Relaxed point defects in LiInSiO4 (Pnma)

Each is one defect in a periodic cell, named by the atoms that it adds and removes. Nearby atoms may have rearranged, and its site needn't be the most stable one. Unless it was free, the lattice is the bulk crystal's, which may come from another functional.

Si in place of one O atom (In16Li16O63Si17, charge -1, atomic moments summing to 0.5 μB), loosely relaxed in r2SCAN:
112
Lattice="0 -6.073 -9.6924 0 6.073 -9.6924 10.4929 -6.073 0" pbc="T T T"
O 1.79 -0.45 -18.042
Si 0.932 -1.661 -17.345
Li 5.227 -3.068 -16.992
Si 9.581 -4.602 -16.535
O 8.741 -5.847 -15.811
O 8.806 -3.299 -15.841
O 0.539 1.391 -15.823
O 1.035 -1.636 -15.739
O 6.229 -1.539 -15.745
O 5.835 -4.558 -15.588
O 3.543 -3.317 -15.65
O 3.597 0.203 -15.612
Si 4.346 -4.59 -14.949
Li 10.463 -6.099 -14.572
In 2.883 -1.568 -14.619
Li 0.032 3.004 -14.552
In 7.592 -4.562 -14.42
Si 6.159 -1.529 -14.138
O 6.906 -6.337 -13.453
O 4.668 -1.537 -13.507
O 4.27 -4.606 -13.351
O 6.956 -2.794 -13.422
O 9.873 -7.591 -13.275
O 9.453 -4.548 -13.334
O 1.668 -0.219 -13.304
O 1.699 -2.747 -13.15
Si 0.84 -1.454 -12.551
In 2.434 -4.547 -12.202
In 2.35 1.513 -12.25
In 8.121 -7.562 -12.08
Li 5.248 -6.105 -12.149
Li 5.329 -3.107 -12.131
Li 5.262 -0.028 -12.097
In 8.158 -1.51 -11.994
Si 9.562 -4.542 -11.735
O 0.61 -4.674 -11.194
O 0.571 1.589 -11.121
O 8.823 -9.317 -11.026
O 8.794 -5.825 -11.015
O 3.796 -3.343 -10.955
O 8.789 -3.279 -10.992
O 0.775 -1.27 -10.977
O 6.286 -7.641 -10.925
O 6.3 -1.523 -10.92
O 1.04 4.542 -10.897
O 3.606 -5.864 -10.796
O 5.947 -4.677 -10.796
O 3.554 0.235 -10.833
O 3.558 2.755 -10.828
O 5.838 1.493 -10.7
Si 4.465 -4.605 -10.11
Si 4.34 1.496 -10.077
Li 9.957 -8.29 -9.89
In 2.96 -1.534 -9.876
In 2.916 -7.634 -9.823
Li 10.482 -3.004 -9.725
Li 0.148 0.22 -9.672
Li 0.086 -6.02 -9.639
In 7.622 -4.591 -9.554
In 7.63 1.5 -9.568
Si 6.189 -7.628 -9.32
Si 6.212 -1.526 -9.314
Si 1.505 -3.205 -8.879
O 4.696 -7.674 -8.687
O 4.734 -1.482 -8.68
O 6.993 -8.881 -8.581
O 6.947 -6.361 -8.57
O 6.984 -2.8 -8.589
O 7.002 -0.267 -8.579
O 4.491 -4.621 -8.505
O 9.476 -4.5 -8.474
O 4.247 1.5 -8.476
O 9.453 -10.719 -8.441
O 1.64 -0.182 -8.362
O 1.659 3.145 -8.429
O 9.783 -7.3 -8.252
O 9.932 -1.546 -8.27
Si 0.809 -1.449 -7.647
In 2.353 1.482 -7.358
Li 5.307 -6.048 -7.308
In 2.41 -4.762 -7.307
Li 5.226 -3.075 -7.331
Li 5.243 -0.038 -7.307
In 8.088 -7.595 -7.09
In 8.139 -1.532 -7.149
Si 9.562 -4.552 -6.868
O 0.551 1.511 -6.213
O 8.752 -5.8 -6.124
O 8.785 -3.278 -6.136
O 6.237 -1.546 -6.091
O 0.939 -1.452 -6.022
O 3.572 0.214 -5.991
O 3.588 -3.313 -5.922
O 5.85 -4.593 -5.84
Si 4.367 -4.57 -5.199
In 2.857 -1.541 -5.008
Li 10.473 -3.049 -4.854
Li 0.007 0.016 -4.835
In 7.61 -4.555 -4.706
Si 6.127 -1.54 -4.492
O 4.641 -1.543 -3.85
O 6.948 -6.338 -3.72
O 6.919 -2.793 -3.738
O 4.254 -4.59 -3.597
O 9.469 -4.527 -3.649
O 1.695 -2.791 -3.555
O 1.755 -0.251 -3.542
O 9.936 -7.557 -3.421
Si 0.949 -1.501 -2.81
Li 5.255 -3.059 -2.42
Si 9.599 -4.54 -2.046
O 8.768 -5.782 -1.321

Si in place of one Li atom (In16Li15O64Si17, charge +3), loosely relaxed in r2SCAN:
112
Lattice="0 -6.073 -9.6924 0 6.073 -9.6924 10.4929 -6.073 0" pbc="T T T"
Si 0.916 -1.471 -17.43
Li 5.253 -3.011 -16.938
Si 9.638 -4.64 -16.619
O 8.771 -3.382 -16.025
O 0.615 1.503 -15.973
O 8.848 -5.899 -15.906
O 0.989 -1.441 -15.851
O 6.276 -1.486 -15.774
O 3.533 -3.263 -15.655
O 3.507 0.272 -15.678
O 5.813 -4.549 -15.586
Si 4.33 -4.536 -14.924
In 2.892 -1.502 -14.655
Li 10.488 -9.099 -14.543
Li 10.478 -6.081 -14.518
In 7.598 -4.573 -14.478
Si 6.171 -1.506 -14.17
O 6.958 -6.325 -13.45
O 6.951 -2.798 -13.472
O 4.677 -1.5 -13.536
O 9.483 -4.546 -13.387
O 4.268 -4.531 -13.315
O 1.656 -2.822 -13.227
O 1.674 -0.28 -13.249
O 9.892 -7.63 -13.123
Si 0.893 -1.535 -12.494
In 2.343 1.5 -12.253
In 2.422 -4.516 -12.243
Li 5.286 -6.04 -12.138
Li 5.245 -3.046 -12.144
Li 5.209 -0.008 -12.138
In 8.111 -7.593 -12.01
In 8.083 -1.602 -12.024
Si 9.565 -4.572 -11.776
O 0.567 1.525 -11.129
O 8.792 -5.831 -11.021
O 8.8 -3.304 -11.014
O 8.765 -9.435 -10.922
O 6.262 -7.596 -10.911
O 0.985 -1.563 -10.888
O 6.264 -1.497 -10.932
O 3.512 -5.816 -10.799
O 0.54 -4.734 -10.832
O 3.511 -3.29 -10.793
O 9.012 0.111 -10.771
O 3.511 0.25 -10.814
O 3.521 2.783 -10.828
O 0.821 4.826 -10.792
O 5.804 -4.547 -10.702
O 5.795 1.505 -10.725
Si 4.318 -4.546 -10.061
Si 4.299 1.51 -10.083
In 2.997 -7.612 -9.866
In 2.881 -1.5 -9.794
Si 10.488 -12.137 -9.692
Li 10.486 -8.917 -9.672
Li 10.489 -6.058 -9.692
Li 10.488 -3.2 -9.726
In 7.601 -4.555 -9.594
In 7.484 1.558 -9.524
Si 6.183 -7.564 -9.306
Si 6.165 -1.508 -9.326
O 4.687 -7.56 -8.663
O 4.679 -1.507 -8.686
O 9.663 -10.885 -8.598
O 6.96 -8.836 -8.561
O 6.97 -6.305 -8.572
O 1.47 -6.162 -8.616
O 6.972 -2.766 -8.595
O 9.94 -1.321 -8.555
O 6.97 -0.237 -8.589
O 4.22 -4.559 -8.456
O 9.499 -4.495 -8.501
O 4.219 1.543 -8.478
O 1.716 3.381 -8.463
O 1.684 -2.75 -8.375
O 1.687 -0.222 -8.367
O 9.915 -7.583 -8.259
Si 0.918 -1.485 -7.613
In 2.401 -4.451 -7.364
In 2.373 1.536 -7.378
Li 5.275 -6.046 -7.249
Li 5.241 -3.011 -7.244
Li 5.196 -0.017 -7.248
In 8.141 -7.555 -7.135
In 8.058 -1.539 -7.144
Si 9.591 -4.521 -6.894
O 0.592 1.575 -6.264
O 8.827 -3.234 -6.163
O 8.809 -5.774 -6.139
O 6.215 -1.525 -6.073
O 1 -1.509 -6.002
O 3.532 -3.257 -5.917
O 3.525 0.268 -5.937
O 5.805 -4.555 -5.85
Si 4.311 -4.549 -5.217
In 2.884 -1.484 -4.908
Li 0.004 0.026 -4.872
Li 0.001 -3.028 -4.846
In 7.591 -4.551 -4.729
Si 6.151 -1.519 -4.465
O 4.669 -1.507 -3.802
O 6.976 -6.328 -3.71
O 6.95 -2.791 -3.732
O 4.207 -4.569 -3.613
O 9.491 -4.614 -3.538
O 1.635 -0.156 -3.483
O 9.867 -7.556 -3.417
O 1.705 -2.676 -3.365
Si 0.845 -1.414 -2.771
Li 5.226 -3.044 -2.45
Si 9.566 -4.582 -1.959

Si in place of one Li atom (In16Li15O64Si17, charge +2, atomic moments summing to 0.7 μB), loosely relaxed in r2SCAN:
112
Lattice="0 -6.073 -9.6924 0 6.073 -9.6924 10.4929 -6.073 0" pbc="T T T"
Si 0.91 -1.483 -17.428
Li 5.254 -3.012 -16.942
Si 9.641 -4.637 -16.612
O 8.78 -3.374 -16.015
O 0.617 1.509 -15.956
O 8.85 -5.892 -15.892
O 6.268 -1.487 -15.769
O 0.98 -1.445 -15.847
O 3.538 -3.267 -15.662
O 3.515 0.272 -15.681
O 5.817 -4.549 -15.594
Si 4.334 -4.538 -14.931
In 2.891 -1.502 -14.664
Li 10.489 -9.099 -14.542
Li 10.479 -6.078 -14.518
In 7.601 -4.569 -14.476
Si 6.168 -1.508 -14.165
O 6.948 -2.798 -13.465
O 4.674 -1.503 -13.529
O 6.953 -6.32 -13.444
O 9.488 -4.545 -13.378
O 4.273 -4.531 -13.322
O 1.657 -2.814 -13.238
O 1.671 -0.272 -13.249
O 9.89 -7.62 -13.136
Si 0.891 -1.531 -12.501
In 2.344 1.504 -12.254
In 2.416 -4.515 -12.248
Li 5.281 -6.038 -12.137
Li 5.245 -3.046 -12.146
Li 5.209 -0.01 -12.138
In 8.112 -7.593 -12.004
In 8.084 -1.589 -12.015
Si 9.568 -4.568 -11.768
O 0.568 1.526 -11.116
O 8.795 -5.829 -11.016
O 8.801 -3.301 -11.008
O 8.782 -9.417 -10.927
O 6.255 -7.591 -10.904
O 0.981 -1.559 -10.895
O 6.252 -1.503 -10.924
O 3.521 -5.807 -10.81
O 0.546 -4.728 -10.827
O 3.522 -3.28 -10.799
O 9.011 0.119 -10.776
O 3.515 0.243 -10.819
O 3.528 2.775 -10.837
O 0.811 4.823 -10.8
O 5.81 -4.545 -10.714
O 5.795 1.503 -10.741
Si 4.324 -4.541 -10.07
Si 4.304 1.505 -10.09
In 2.999 -7.612 -9.868
In 2.882 -1.503 -9.798
Si 10.487 -12.136 -9.694
Li 10.49 -8.921 -9.678
Li 10.489 -6.059 -9.692
Li 10.484 -3.199 -9.716
In 7.6 -4.552 -9.59
In 7.483 1.559 -9.521
Si 6.178 -7.559 -9.298
Si 6.158 -1.513 -9.318
O 4.673 -1.509 -8.674
O 9.672 -10.88 -8.587
O 6.954 -8.829 -8.552
O 4.687 -7.557 -8.648
O 6.967 -6.298 -8.568
O 1.47 -6.174 -8.612
O 6.961 -2.775 -8.589
O 9.937 -1.327 -8.561
O 6.962 -0.247 -8.578
O 4.23 -4.552 -8.464
O 9.502 -4.498 -8.494
O 4.227 1.538 -8.484
O 1.702 3.362 -8.461
O 1.683 -2.753 -8.379
O 1.686 -0.224 -8.372
O 9.915 -7.582 -8.272
Si 0.915 -1.487 -7.62
In 2.399 -4.466 -7.373
In 2.371 1.538 -7.383
Li 5.201 -0.017 -7.251
Li 5.274 -6.043 -7.25
Li 5.24 -3.009 -7.242
In 8.138 -7.559 -7.135
In 8.066 -1.539 -7.14
Si 9.592 -4.524 -6.887
O 0.592 1.565 -6.252
O 8.825 -3.242 -6.151
O 8.811 -5.783 -6.139
O 6.209 -1.524 -6.066
O 0.994 -1.51 -6.01
O 5.808 -4.552 -5.859
O 3.534 -3.256 -5.923
O 3.53 0.264 -5.944
Si 4.314 -4.547 -5.223
In 2.882 -1.487 -4.911
Li 0.002 0.022 -4.87
Li 10.491 -9.101 -4.846
In 7.591 -4.553 -4.724
Si 6.148 -1.517 -4.458
O 4.665 -1.507 -3.795
O 6.967 -6.327 -3.707
O 6.945 -2.788 -3.726
O 4.214 -4.568 -3.619
O 9.501 -4.611 -3.541
O 1.633 -0.164 -3.496
O 9.866 -7.563 -3.432
O 1.699 -2.682 -3.375
Si 0.841 -1.418 -2.776
Li 5.227 -3.043 -2.447
Si 9.573 -4.573 -1.96

Si in place of one In atom (In15Li16O64Si17, charge +1), loosely relaxed in r2SCAN:
112
Lattice="0 -6.073 -9.6924 0 6.073 -9.6924 10.4929 -6.073 0" pbc="T T T"
Si 0.976 -1.367 -17.291
Li 5.27 -3.036 -16.956
Si 9.723 -4.557 -16.626
O 0.817 1.516 -16.142
O 8.955 -5.812 -15.841
O 8.954 -3.303 -15.841
O 6.3 -1.536 -15.8
O 0.973 -1.474 -15.688
O 3.562 -3.293 -15.643
O 5.848 -4.558 -15.549
Si 4.352 -4.558 -14.904
In 2.854 -1.519 -14.669
Li 10.466 -6.154 -14.459
In 7.659 -4.557 -14.455
Si 6.172 -1.523 -14.196
O 4.659 -1.472 -13.608
O 6.944 -6.325 -13.448
O 6.944 -2.79 -13.446
O 4.263 -4.556 -13.291
O 9.514 -4.557 -13.337
O 1.706 -2.795 -13.232
O 1.701 -0.268 -13.202
O 9.927 -7.61 -13.097
Si 0.931 -1.542 -12.466
In 2.347 -4.558 -12.25
In 2.329 1.515 -12.229
Li 5.223 -6.064 -12.074
Li 5.223 -3.051 -12.073
Li 5.242 -0.006 -12.148
In 8.122 -7.597 -12.015
In 8.123 -1.517 -12.014
Si 9.573 -4.557 -11.724
O 0.543 -4.558 -11.152
O 0.569 1.517 -11.074
O 8.767 -9.366 -11.025
O 8.772 -5.824 -11.007
O 8.771 -3.291 -11.007
O 6.249 -7.575 -10.93
O 1.028 -1.554 -10.856
O 6.248 -1.54 -10.929
O 1.029 4.585 -10.856
O 3.483 -5.824 -10.785
O 3.483 -3.29 -10.785
O 3.544 0.247 -10.822
O 3.544 2.784 -10.823
O 5.816 1.515 -10.731
O 5.708 -4.558 -10.43
Si 4.326 1.516 -10.092
Si 4.163 -4.557 -9.965
In 2.922 -7.598 -9.804
In 2.92 -1.516 -9.803
Li 10.463 -9.162 -9.736
Li 0.001 -0.065 -9.677
Li 0.003 3.095 -9.676
In 7.625 -4.558 -9.556
In 7.604 1.517 -9.596
Si 6.195 -7.58 -9.319
Si 6.195 -1.535 -9.319
O 4.702 -7.532 -8.677
O 4.703 -1.582 -8.676
O 6.958 -8.867 -8.591
O 7.016 -6.345 -8.573
O 7.018 -2.769 -8.573
O 6.958 -0.247 -8.59
O 9.502 -10.631 -8.524
O 9.537 -4.558 -8.517
O 4.217 1.517 -8.483
O 3.819 -4.558 -8.367
O 10.004 -7.705 -8.302
O 10.005 -1.411 -8.303
O 1.806 -0.421 -8.312
O 1.807 3.453 -8.312
O 1.77 -6.075 -8.207
O 1.77 -3.039 -8.207
Si 0.976 -1.675 -7.599
In 2.372 1.515 -7.385
Li 5.263 -6.132 -7.272
Si 2.346 -4.559 -7.349
Li 5.262 -2.973 -7.267
Li 5.271 -0.003 -7.264
In 8.2 -7.629 -7.179
In 8.201 -1.486 -7.177
Si 9.599 -4.557 -6.909
O 0.602 1.516 -6.277
O 8.795 -5.824 -6.192
O 8.795 -3.291 -6.192
O 3.304 -5.733 -6.12
O 3.306 -3.38 -6.121
O 6.299 -1.508 -6.108
O 0.974 -1.567 -5.996
O 3.562 0.25 -5.951
O 5.694 -4.559 -5.932
Si 4.189 -4.557 -5.32
In 2.853 -1.523 -4.977
Li 10.465 -9.032 -4.765
Li 10.468 -6.074 -4.83
In 7.554 -4.558 -4.8
Li 10.467 -3.038 -4.831
Si 6.173 -1.52 -4.504
O 4.66 -1.569 -3.916
O 6.941 -6.321 -3.769
O 6.941 -2.796 -3.769
O 4.134 -4.556 -3.722
O 9.44 -4.558 -3.693
O 1.701 -2.774 -3.51
O 1.706 -0.247 -3.539
O 9.927 -7.578 -3.405
Si 0.931 -1.499 -2.773
Li 5.242 -3.036 -2.455
Si 9.539 -4.557 -2.089
O 8.766 -5.821 -1.332
Li 10.462 -6.026 -0.046

In in place of one O atom (In17Li16O63Si16, charge +1), loosely relaxed in r2SCAN:
112
Lattice="0 -6.073 -9.6924 0 6.073 -9.6924 10.4929 -6.073 0" pbc="T T T"
O 1.75 -0.374 -18.063
Si 0.928 -1.581 -17.319
Li 5.305 -3.029 -16.949
Si 9.589 -4.603 -16.515
O 0.575 1.462 -15.863
O 8.784 -5.857 -15.805
O 8.818 -3.306 -15.828
O 6.299 -1.526 -15.763
O 1.032 -1.561 -15.713
O 5.867 -4.564 -15.568
O 3.625 -3.249 -15.606
O 3.547 0.232 -15.63
Si 4.393 -4.548 -14.902
In 2.9 -1.515 -14.608
Li 10.489 -6.102 -14.499
In 7.609 -4.556 -14.409
Si 6.182 -1.523 -14.158
O 6.909 -6.339 -13.451
O 4.695 -1.515 -13.511
O 6.96 -2.794 -13.42
O 9.462 -4.648 -13.326
O 4.325 -4.547 -13.294
O 1.714 -2.843 -13.229
O 9.921 -7.643 -13.14
O 1.71 -0.307 -13.147
Si 0.916 -1.599 -12.485
In 2.451 -4.597 -12.279
In 2.375 1.504 -12.215
In 8.071 -7.605 -12.147
Li 5.259 -6.078 -12.096
Li 5.306 -3.037 -12.099
Li 5.248 -0.034 -12.084
In 8.146 -1.544 -12.013
Si 9.573 -4.616 -11.731
O 0.576 -4.636 -11.201
O 0.576 1.553 -11.113
O 8.846 -9.31 -10.976
O 8.886 -5.94 -10.952
O 8.752 -3.365 -11.019
O 6.297 -7.596 -10.926
O 0.93 -1.693 -10.869
O 6.299 -1.524 -10.909
O 0.998 4.53 -10.894
O 3.56 -5.832 -10.791
O 3.543 2.766 -10.794
O 5.823 -4.54 -10.725
O 3.486 -3.299 -10.717
O 3.537 0.225 -10.745
O 5.817 1.513 -10.695
Li 9.655 -7.64 -10.107
Si 4.342 -4.558 -10.043
Si 4.328 1.509 -10.035
In 2.908 -7.616 -9.792
Li 10.365 -0.271 -9.728
Li 0.01 3.083 -9.706
In 7.586 -4.556 -9.562
In 2.924 -1.455 -9.564
In 7.587 1.51 -9.562
Li 0.144 0.567 -9.549
Si 6.212 -7.601 -9.318
In 0.875 -3.621 -9.337
Si 6.236 -1.52 -9.302
O 4.723 -7.611 -8.686
O 7.025 -8.854 -8.582
O 7.026 -6.35 -8.586
O 7.005 -2.79 -8.571
O 4.778 -1.505 -8.619
O 7.023 -0.257 -8.57
O 9.453 -4.499 -8.458
O 9.477 -10.694 -8.448
O 4.361 -4.593 -8.436
O 4.274 1.53 -8.43
O 1.678 3.234 -8.399
O 10.057 -7.701 -8.306
O 9.921 -1.55 -8.256
O 1.451 0.215 -8.349
Si 1.094 -1.269 -7.75
In 2.392 -4.646 -7.374
Li 5.29 -6.078 -7.263
Li 5.269 -3.058 -7.279
Li 5.281 0.001 -7.27
In 2.402 1.649 -7.257
In 8.2 -7.61 -7.127
In 8.135 -1.537 -7.121
Si 9.589 -4.528 -6.852
O 8.836 -5.841 -6.159
O 0.557 1.599 -6.154
O 8.756 -3.294 -6.116
O 1.105 -1.478 -6.144
O 6.223 -1.531 -6.088
O 3.546 -3.313 -5.969
O 5.818 -4.581 -5.86
O 3.563 0.283 -5.922
Si 4.331 -4.566 -5.215
In 2.893 -1.529 -4.99
Li 0.064 -3.047 -4.892
Li 10.487 -3.042 -4.849
Li 0.014 0.053 -4.817
In 7.584 -4.582 -4.748
Si 6.11 -1.534 -4.492
O 6.898 -2.805 -3.758
O 4.637 -1.528 -3.824
O 6.969 -6.337 -3.723
O 4.237 -4.568 -3.609
O 9.43 -4.545 -3.649
O 1.701 -2.809 -3.554
O 1.711 -0.271 -3.544
O 9.923 -7.602 -3.441
Si 0.927 -1.542 -2.811
Li 5.216 -3.07 -2.427
Si 9.531 -4.548 -2.058
O 8.774 -5.806 -1.296

In in place of one O atom (In17Li16O63Si16, charge +3), loosely relaxed in r2SCAN:
112
Lattice="0 -6.073 -9.6924 0 6.073 -9.6924 10.4929 -6.073 0" pbc="T T T"
O 1.77 -0.352 -18.024
Si 0.942 -1.589 -17.312
Li 5.248 -3.008 -16.919
Si 9.603 -4.595 -16.518
O 0.601 1.435 -15.899
O 8.786 -5.848 -15.838
O 8.836 -3.303 -15.808
O 1.022 -1.659 -15.705
O 6.186 -1.554 -15.731
O 5.845 -4.567 -15.566
O 3.569 -3.293 -15.646
O 3.546 0.244 -15.645
Si 4.36 -4.569 -14.914
In 2.905 -1.52 -14.638
Li 0.031 0.014 -14.477
Li 10.387 -8.972 -14.44
In 7.61 -4.556 -14.404
Si 6.14 -1.538 -14.115
O 6.938 -6.329 -13.458
O 4.658 -1.53 -13.471
O 6.95 -2.8 -13.41
O 4.284 -4.57 -13.31
O 9.483 -4.639 -13.327
O 1.723 -2.819 -13.187
O 1.749 -0.274 -13.182
O 9.971 -7.598 -13.106
Si 0.97 -1.539 -12.469
In 2.423 -4.597 -12.27
In 2.397 1.539 -12.251
In 8.124 -7.581 -12.156
Li 5.27 -6.076 -12.122
Li 5.277 -3.07 -12.114
Li 5.269 0.025 -12.143
In 8.131 -1.542 -11.979
Si 9.593 -4.618 -11.727
O 0.596 -4.564 -11.097
O 0.607 1.505 -11.114
O 8.875 -5.935 -10.957
O 8.781 -3.357 -11.021
O 8.898 -9.249 -10.916
O 6.317 -7.577 -10.943
O 6.287 -1.528 -10.886
O 1.011 4.538 -10.872
O 3.545 -5.828 -10.802
O 3.519 -3.294 -10.764
O 1.06 -1.537 -10.833
O 3.611 0.291 -10.824
O 5.891 1.571 -10.769
O 3.577 2.813 -10.815
O 5.811 -4.557 -10.734
Si 4.333 -4.569 -10.059
Si 4.409 1.566 -10.118
In 2.908 -7.593 -9.797
In 3.055 -1.448 -9.829
Li 0.31 0.135 -9.813
Li 10.49 -3.058 -9.7
Li 10.437 -0.229 -9.73
Li 8.824 -7.534 -9.646
In 7.567 -4.539 -9.617
In 7.597 1.481 -9.558
Si 6.198 -7.592 -9.34
In 0.717 -3.313 -9.316
Si 6.223 -1.532 -9.28
O 4.729 -7.641 -8.68
O 7.12 -8.809 -8.642
O 7.047 -6.359 -8.616
O 4.731 -1.532 -8.633
O 7.005 -0.263 -8.557
O 9.516 -10.6 -8.455
O 4.294 -4.591 -8.453
O 9.415 -4.56 -8.545
O 6.998 -2.799 -8.548
O 4.391 1.536 -8.507
O 1.867 -0.301 -8.409
O 1.677 3.188 -8.379
O 9.948 -1.537 -8.276
O 9.972 -7.406 -8.167
In 2.57 1.565 -7.459
In 2.379 -4.559 -7.385
Li 5.221 -6.078 -7.266
Li 5.273 -3.059 -7.264
Si 0.746 -0.756 -7.3
Li 5.361 -0.009 -7.243
In 8.188 -1.563 -7.135
In 8.047 -7.65 -7.005
Si 9.473 -4.66 -6.96
O 0.532 0.835 -6.624
O 8.669 -5.84 -6.126
O 9.003 -3.339 -6.129
O 6.292 -1.546 -6.105
O 3.563 -3.296 -5.988
O 1.096 -1.658 -6.05
O 3.543 0.258 -5.964
O 5.836 -4.571 -5.872
Si 4.341 -4.56 -5.236
In 2.912 -1.541 -4.957
Li 0.079 -3.074 -4.852
In 7.568 -4.574 -4.7
Li 10.324 -6.055 -4.564
Si 6.156 -1.521 -4.51
O 6.964 -2.782 -3.773
O 4.681 -1.522 -3.848
O 6.951 -6.346 -3.714
O 4.265 -4.536 -3.629
O 9.466 -4.501 -3.611
O 1.705 -2.787 -3.533
O 1.667 -0.248 -3.541
O 9.908 -7.592 -3.4
Si 0.923 -1.535 -2.786
Li 5.249 -3.016 -2.468
Si 9.563 -4.499 -2.004
O 8.788 -5.771 -1.288

In in place of one O atom (In17Li16O63Si16, charge +5), loosely relaxed in r2SCAN:
112
Lattice="0 -6.073 -9.6924 0 6.073 -9.6924 10.4929 -6.073 0" pbc="T T T"
O 1.738 -0.361 -18.036
Si 0.934 -1.624 -17.307
Li 5.261 -3.039 -16.933
Si 9.648 -4.558 -16.555
O 0.665 1.523 -15.99
O 8.869 -5.832 -15.882
O 8.864 -3.298 -15.833
O 1.039 -1.637 -15.698
O 6.147 -1.562 -15.724
O 3.572 -3.32 -15.622
O 5.848 -4.583 -15.54
O 3.652 0.156 -15.541
Si 4.365 -4.592 -14.883
In 2.921 -1.592 -14.582
Li 0.005 -0.001 -14.478
Li 10.376 -8.996 -14.43
In 7.633 -4.576 -14.425
Si 6.13 -1.555 -14.107
O 6.954 -6.325 -13.45
O 9.51 -4.599 -13.366
O 6.96 -2.819 -13.423
O 4.667 -1.579 -13.413
O 4.26 -4.571 -13.276
O 1.739 -0.272 -13.177
O 9.946 -7.617 -13.057
O 1.717 -2.825 -13.143
Si 0.956 -1.528 -12.478
In 2.418 1.565 -12.305
In 2.382 -4.627 -12.248
Li 5.351 -3.148 -12.196
In 8.094 -7.556 -12.078
Li 5.19 -6.118 -12.125
Li 5.299 0.025 -12.139
In 8.118 -1.546 -12.009
Si 9.591 -4.57 -11.763
O 0.612 1.561 -11.168
O 0.541 -4.531 -11.063
O 8.828 -9.345 -10.987
O 6.273 -7.602 -10.954
O 8.804 -5.844 -11.018
O 8.784 -3.315 -11.029
O 6.278 -1.524 -10.862
O 1.015 4.55 -10.877
O 3.518 -5.86 -10.798
O 1.057 -1.504 -10.813
O 3.557 0.315 -10.834
O 5.868 1.541 -10.793
O 3.578 2.818 -10.834
O 5.661 -4.437 -10.692
O 3.19 -3.387 -10.511
Si 4.394 1.574 -10.13
Si 4.209 -4.598 -9.987
In 3.166 -1.436 -9.86
Li 0.769 0.277 -9.896
In 2.914 -7.628 -9.795
Li 10.478 -2.977 -9.776
In 7.467 -4.429 -9.697
In 0.023 -2.966 -9.669
Li 10.492 -0.2 -9.717
In 7.538 1.451 -9.575
Si 6.21 -7.612 -9.35
Li 8.95 -6.399 -9.261
Si 6.242 -1.521 -9.256
O 4.739 -7.595 -8.678
O 7.11 -6.37 -8.682
O 7.043 -8.87 -8.608
O 9.353 -4.681 -8.586
O 4.756 -1.548 -8.593
O 9.582 -10.537 -8.504
O 7.012 -2.786 -8.518
O 7.026 -0.258 -8.526
O 4.388 1.531 -8.521
O 4.217 -4.651 -8.38
O 1.934 -0.384 -8.427
O 1.684 3.165 -8.37
O 9.948 -1.572 -8.284
O 10.051 -7.511 -8.219
In 2.6 1.552 -7.436
Si 0.805 -0.792 -7.315
Li 5.247 -6.139 -7.221
In 2.469 -4.815 -7.218
Li 5.301 -3.053 -7.216
Li 5.387 -0.021 -7.196
In 8.215 -1.571 -7.112
In 7.988 -7.708 -7.007
Si 9.464 -4.71 -6.992
O 0.541 0.792 -6.709
O 8.693 -5.913 -6.166
O 9.026 -3.387 -6.16
O 1.133 -1.703 -6.079
O 6.33 -1.549 -6.096
O 3.559 -3.372 -5.954
O 3.552 0.238 -5.95
O 5.874 -4.563 -5.886
Si 4.411 -4.581 -5.191
In 2.938 -1.569 -4.957
Li 0.068 -3.054 -4.829
In 7.59 -4.586 -4.719
Li 10.333 -6.12 -4.616
Si 6.194 -1.53 -4.498
O 4.707 -1.543 -3.857
O 7.012 -2.788 -3.77
O 6.945 -6.352 -3.73
O 9.492 -4.579 -3.661
O 4.327 -4.543 -3.592
O 1.718 -2.774 -3.554
O 1.656 -0.246 -3.553
O 9.913 -7.608 -3.412
Si 0.925 -1.535 -2.792
Li 5.274 -3.021 -2.469
Si 9.534 -4.611 -2.067
O 8.768 -5.83 -1.292
